Relaxed surfaces of Tl2Ta3NbO11 (C2/c)

Miller indices refer to the conventional cell with roughly a = 10.8 Å, b = 6.5 Å, c = 12.9 Å, beta = 106.2°. A slab's termination, or an adsorbate's site, needn't be the most stable one. Unless it was free, the lattice is the bulk crystal's, which may come from another functional.

A (11-1) slab (4 Nb, 44 O, 12 Ta and 8 Tl atoms), relaxed in r2SCAN with the first 28 atoms held:
68
Lattice="6.2967 0 0 0.0708 12.9572 0 0 0 27.2383" pbc="T T F"
Ta 2.927 5.801 11.659
O 2.766 3.853 11.782
O 3.97 10.352 11.811
Nb 3.866 12.306 11.755
O 4.939 5.497 11.954
O 1.834 11.979 11.966
O 5.784 12.455 12.307
O 1.081 6.019 12.401
O 1.214 1.637 12.743
O 5.506 8.097 12.719
Tl 4.927 2.662 12.81
Tl 1.816 9.142 12.813
O 3.406 6.363 13.611
Ta 5.812 6.373 13.597
Ta 1.039 12.868 13.642
O 3.445 12.877 13.627
Tl 1.853 3.621 14.429
Tl 5.035 10.098 14.425
O 5.566 4.646 14.495
O 1.344 11.144 14.519
O 5.699 0.264 14.837
O 1.066 6.786 14.931
O 1.841 0.786 15.284
O 5.017 7.261 15.272
O 2.88 8.889 15.427
O 4.013 2.43 15.456
Nb 2.985 6.934 15.483
Ta 3.853 0.482 15.579
O 3.871 11.645 7.005
O 0.075 11.297 8.466
Tl 1.974 8.1 8.637
Ta 4.353 11.207 8.611
Tl 5.1 2.137 8.871
O 5.294 5.041 8.974
O 4.321 9.343 9.117
O 2.606 11.61 9.624
O 0.919 0.925 9.978
O 1.92 5.605 9.974
O 4.98 12.479 10.038
Ta 0.742 11.87 10.146
O 6.118 7.424 10.188
Nb 6.295 5.464 10.334
O 0.326 3.479 10.727
O 0.185 10.095 10.819
Ta 5.008 8.813 10.9
O 3.427 7.551 10.996
O 3.406 1.252 11.093
Ta 1.753 2.239 11.098
Ta 5.027 4.044 16.14
O 3.374 5.031 16.146
O 3.424 11.69 16.242
Ta 1.843 10.427 16.338
O 0.369 9.145 16.419
O 0.158 2.804 16.511
Nb 0.485 0.82 16.905
Ta 6.108 7.371 17.092
O 0.733 11.816 17.05
O 1.87 6.762 17.2
O 4.86 0.679 17.265
O 5.861 5.358 17.261
O 4.245 7.63 17.614
O 2.529 9.897 18.121
O 1.486 1.243 18.264
Tl 1.68 4.147 18.367
Ta 2.498 8.034 18.628
Tl 4.876 11.141 18.601
O 0.479 7.943 18.772
O 2.979 7.595 20.234

A (10-1) slab (6 Nb, 66 O, 18 Ta and 12 Tl atoms), relaxed in r2SCAN:
102
Lattice="6.4163 0 0 0 14.3754 0 0 0 30.7684" pbc="T T F"
Tl 4.712 0.702 6.64
Tl 4.912 7.889 6.64
O 0.618 7.065 7.44
O 2.591 14.252 7.44
O 4.732 0.052 8.956
O 4.892 7.24 8.956
Ta 0.378 6.722 9.198
Ta 2.83 13.91 9.198
O 6.358 4.922 9.617
O 3.266 12.11 9.617
O 2.292 7.054 9.705
O 0.917 14.242 9.705
O 5.5 2.344 9.975
O 4.125 9.532 9.975
Nb 5.792 0.499 10.569
Nb 3.832 7.687 10.569
O 3.111 0.635 10.809
Ta 5.027 3.993 10.816
O 0.097 7.823 10.809
Ta 4.597 11.181 10.816
O 4.301 5.816 11.121
O 5.324 13.004 11.121
O 3.365 3.249 11.455
O 6.259 10.436 11.455
O 0.831 1.294 12.006
O 2.378 8.481 12.006
Tl 1.783 5.221 12.087
Tl 1.425 12.409 12.087
O 4.897 1.08 12.429
O 5.95 3.768 12.383
O 4.727 8.268 12.429
O 3.675 10.956 12.383
Ta 2.857 1.562 12.456
Ta 0.351 8.749 12.456
O 2.605 0.062 13.721
Ta 6.109 2.164 13.663
O 1.675 2.723 13.658
O 0.603 7.25 13.721
Ta 3.515 9.351 13.663
O 1.533 9.911 13.658
Tl 4.838 5.766 13.89
Tl 4.786 12.953 13.89
O 4.082 2.536 14.172
O 5.542 9.724 14.172
O 0.034 0.547 14.621
O 3.174 7.734 14.621
O 2.229 5.049 14.745
O 0.98 12.237 14.745
Nb 2.602 3.224 15.384
O 6.355 3.224 15.384
Ta 1.604 6.818 15.384
Nb 0.606 10.411 15.384
O 3.27 10.411 15.384
Ta 1.604 14.005 15.384
O 2.229 1.399 16.024
O 0.98 8.586 16.024
O 0.034 5.901 16.148
O 3.174 13.089 16.148
O 4.082 3.911 16.597
O 5.542 11.099 16.597
Tl 4.838 0.682 16.879
Tl 4.786 7.87 16.879
O 2.605 6.385 17.047
O 0.603 13.573 17.047
O 1.675 3.724 17.111
Ta 6.109 4.284 17.106
O 1.533 10.912 17.111
Ta 3.515 11.471 17.106
Ta 2.857 4.886 18.313
O 4.897 5.367 18.339
Ta 0.351 12.074 18.313
O 4.727 12.555 18.339
O 5.95 2.68 18.386
O 3.675 9.867 18.386
Tl 1.783 1.226 18.682
Tl 1.425 8.414 18.682
O 0.831 5.154 18.762
O 2.378 12.342 18.762
O 3.365 3.199 19.313
O 6.259 10.387 19.313
O 4.301 0.631 19.648
O 5.324 7.819 19.648
Ta 5.027 2.454 19.952
O 3.111 5.813 19.959
Ta 4.597 9.642 19.952
O 0.097 13 19.959
Nb 5.792 5.948 20.2
Nb 3.832 13.136 20.2
O 5.5 4.104 20.793
O 4.125 11.291 20.793
O 0.917 6.581 21.064
O 2.292 13.769 21.064
O 6.358 1.525 21.151
O 3.266 8.713 21.151
Ta 2.83 6.913 21.57
Ta 0.378 14.101 21.57
O 4.732 6.395 21.812
O 4.892 13.583 21.812
O 2.591 6.571 23.329
O 0.618 13.758 23.329
Tl 4.712 5.746 24.128
Tl 4.912 12.934 24.128

A (111) slab (6 Nb, 66 O, 18 Ta and 12 Tl atoms), relaxed in r2SCAN with the first 40 atoms held:
102
Lattice="6.2967 0 0 -0.1708 14.4362 0 0 0 28.8979" pbc="T T F"
O 5.784 1.668 11.851
O 4.179 8.847 11.947
O 3.375 3.675 12.201
O 0.172 10.906 12.223
O 2.367 6.377 12.364
O 1.173 13.591 12.394
Ta 1.826 4.59 13.04
O 0.208 8.193 13.022
Ta 2.614 8.21 13.019
Ta 1.741 11.808 13.04
Ta 1.039 0.97 13.061
O 3.445 0.988 13.058
O 1.285 2.803 13.716
O 2.308 10.026 13.686
O 0.277 5.506 13.879
O 3.309 12.711 13.857
O 5.77 0.334 14.133
O 4.165 7.513 14.229
Tl 4.998 3.452 14.513
Tl 4.914 10.668 14.516
O 2.837 5.015 14.688
Nb 6.083 7.209 14.713
O 0.772 12.225 14.722
O 1.911 0.361 14.82
O 1.819 7.586 14.809
Ta 3.753 14.375 14.798
O 5.01 6.006 16.011
Ta 2.998 6.429 16.033
O 4.932 13.218 16.021
O 4.084 1.353 16.143
O 5.979 8.579 16.109
Nb 0.667 13.595 16.118
Tl 1.924 2.916 16.317
Tl 1.836 10.136 16.314
O 2.586 13.291 16.602
O 1.152 6.034 16.697
O 0.347 0.861 16.951
O 3.441 8.093 16.973
O 5.636 3.564 17.114
O 4.442 10.778 17.144
O 0.185 7.204 7.266
O 3.277 14.36 7.275
O 4.598 2.419 7.425
O 5.239 9.651 7.404
Ta 4.843 0.543 8.146
Ta 5.062 7.765 8.128
O 4.227 5.899 8.182
O 5.561 13.111 8.18
Ta 4.506 3.961 8.474
O 0.114 4.19 8.508
Ta 5.314 11.189 8.463
O 3.414 11.415 8.474
O 0.383 1.412 8.891
O 3.197 8.658 8.902
O 2.64 3.472 9.214
O 0.877 10.67 9.211
Tl 1.756 6.434 9.285
Tl 1.697 13.695 9.31
O 4.079 0.737 9.848
O 5.815 7.976 9.836
Nb 2.631 10.196 9.796
Ta 0.902 2.946 9.856
O 5.002 3.285 10.192
O 4.855 10.497 10.19
O 1.91 1.668 11.225
O 1.687 8.898 11.224
Nb 3.92 2 11.431
O 0.864 4.228 11.391
Ta 5.994 9.245 11.384
O 2.674 11.447 11.368
Tl 4.99 5.752 11.501
Tl 4.838 13.003 11.501
O 3.518 5.412 17.736
Ta 5.874 5.42 17.732
Ta 5.053 1.74 17.818
Ta 5.023 8.939 17.812
O 0.189 12.634 17.789
Ta 4.143 12.624 17.769
O 5.643 7.211 18.463
O 4.323 14.409 18.479
O 3.627 2.647 18.75
O 0.152 9.878 18.768
O 2.542 12.016 18.929
O 1.174 4.827 18.977
O 6.239 1.967 19.469
Nb 3.102 4.547 19.463
O 5.175 4.688 19.509
O 3.854 9.167 19.482
Ta 0.658 11.722 19.498
O 4.875 11.898 19.543
Tl 1.353 7.838 20.226
Tl 2.454 0.68 20.264
Ta 0.235 3.551 20.399
Nb 3.544 10.73 20.435
O 3.207 5.763 20.772
O 0.562 12.945 20.839
O 2.094 3.364 20.858
O 1.675 10.559 20.864
O 5.654 3.575 21.974
O 4.407 10.736 21.991
Tl 3.584 4.468 22.903
Tl 0.219 11.726 22.931

A (011) slab (8 Nb, 88 O, 24 Ta and 16 Tl atoms), relaxed in r2SCAN with the first 56 atoms held:
136
Lattice="10.8362 0 0 3.6007 13.981 0 0 0 26.6316" pbc="T T F"
O 8.559 11.237 11.175
O 11.279 11.211 11.161
Nb 2.701 4.161 11.308
Ta 6.136 4.043 11.532
Ta 10.101 4.046 11.534
O 12.954 8.878 11.542
Tl 6.297 0.161 11.787
O 8.119 3.919 11.777
O 2.355 6.014 11.838
Tl 8.097 7.153 11.784
Ta 9.928 0.365 11.891
Ta 11.728 7.356 11.891
O 10.265 8.697 11.943
Tl 2.722 0.569 11.994
Tl 4.522 7.558 11.998
O 4.501 10.792 12.004
O 10.502 5.833 12.239
Ta 6.483 10.668 12.249
Ta 13.355 10.665 12.247
Nb 9.919 10.55 12.473
O 1.341 3.5 12.62
O 4.06 3.474 12.607
O 13.27 12.565 12.714
O 6.052 5.524 12.812
O 8.465 1.184 12.954
O 8.115 9.786 13.138
O 6.314 2.789 13.151
O 0.317 0.962 13.334
O 6.884 12.276 13.297
O 9.923 3.453 13.494
O 11.723 10.45 13.481
O 9.573 12.055 13.678
O 11.986 7.715 13.82
O 4.767 0.674 13.918
O 5.861 9.739 14.011
O 3.141 9.765 14.025
Nb 8.119 2.689 14.158
Ta 0.718 2.571 14.383
Ta 4.683 2.574 14.384
O 7.536 7.406 14.393
O 2.701 2.446 14.628
Tl 2.679 5.681 14.634
Tl 4.48 12.669 14.638
O 7.773 4.542 14.689
Ta 6.31 5.883 14.741
Ta 8.11 12.874 14.741
Tl 9.94 6.086 14.848
O 4.847 7.224 14.793
Tl 11.741 13.078 14.844
O 9.919 9.32 14.854
O 5.084 4.36 15.089
Ta 7.937 9.192 15.098
Ta 11.901 9.195 15.099
Nb 4.501 9.078 15.324
O 6.759 2.028 15.471
O 9.478 2.001 15.457
Tl 9.807 9.49 7.213
O 6.584 5.711 7.449
Tl 2.15 2.547 7.544
O 11.83 4.505 7.531
O 9.631 6.181 7.642
O 6.413 1.345 8.003
O 4.777 3.646 8.083
O 11.664 10.63 8.231
O 5.466 13.045 8.207
O 3.245 5.978 8.318
Tl 9.026 1.447 8.52
O 7.635 10.651 8.462
O 13.511 12.747 8.475
Nb 7.977 6.073 8.587
Tl 2.614 8.729 8.644
Ta 4.9 5.485 8.698
Ta 11.069 5.52 8.812
O 7.92 7.93 8.765
O 4.892 10.358 8.806
Ta 5.005 1.89 8.9
O 5.334 7.575 8.948
Ta 6.306 9.179 9.088
O 9.905 12.374 9.208
O 4.213 0.135 9.295
Nb 4.384 12.308 9.346
Ta 11.939 11.967 9.442
Ta 8.054 12.178 9.53
O 9.404 4.894 9.719
O 11.54 7.075 9.869
O 3.041 2.857 10.034
O 6.784 5.229 9.955
O 11.702 4.367 10.296
O 13.526 11.13 10.314
O 5.874 2.438 10.47
O 12.205 13.845 10.499
O 4.508 4.981 10.58
O 6.332 11.938 10.6
O 4.122 13.646 10.762
O 6.569 9.191 10.916
O 10.168 2.197 11.063
O 7.869 11.041 15.569
O 11.468 4.047 15.715
O 6.68 13.574 15.87
O 0.869 1.3 16.031
O 2.693 8.257 16.051
O 9.433 13.374 16.133
O 12.163 10.8 16.162
O 4.512 2.109 16.317
O 6.336 8.872 16.335
O 4.16 10.381 16.597
O 11.253 8.01 16.676
O 6.498 6.164 16.762
O 8.634 8.344 16.912
Ta 9.983 1.061 17.101
Ta 6.099 1.271 17.189
Nb 2.818 0.931 17.285
O 13.825 13.104 17.337
O 8.132 0.865 17.424
Ta 11.731 4.06 17.543
O 1.868 5.664 17.684
Ta 13.032 11.349 17.732
O 2.309 2.881 17.825
Ta 6.969 7.719 17.819
O 10.118 5.309 17.867
Ta 2.301 7.753 17.934
Tl 4.587 4.509 17.988
Nb 10.061 7.166 18.045
Tl 9.012 11.791 18.112
O 4.527 0.492 18.157
O 10.402 2.588 18.17
O 3.956 7.261 18.313
O 1.736 0.194 18.425
O 6.374 2.608 18.4
O 13.26 9.592 18.548
O 11.624 11.894 18.629
O 8.406 7.058 18.99
O 6.208 8.734 19.1
Tl 5.051 10.692 19.088
O 11.453 7.528 19.183
Tl 8.231 3.748 19.418
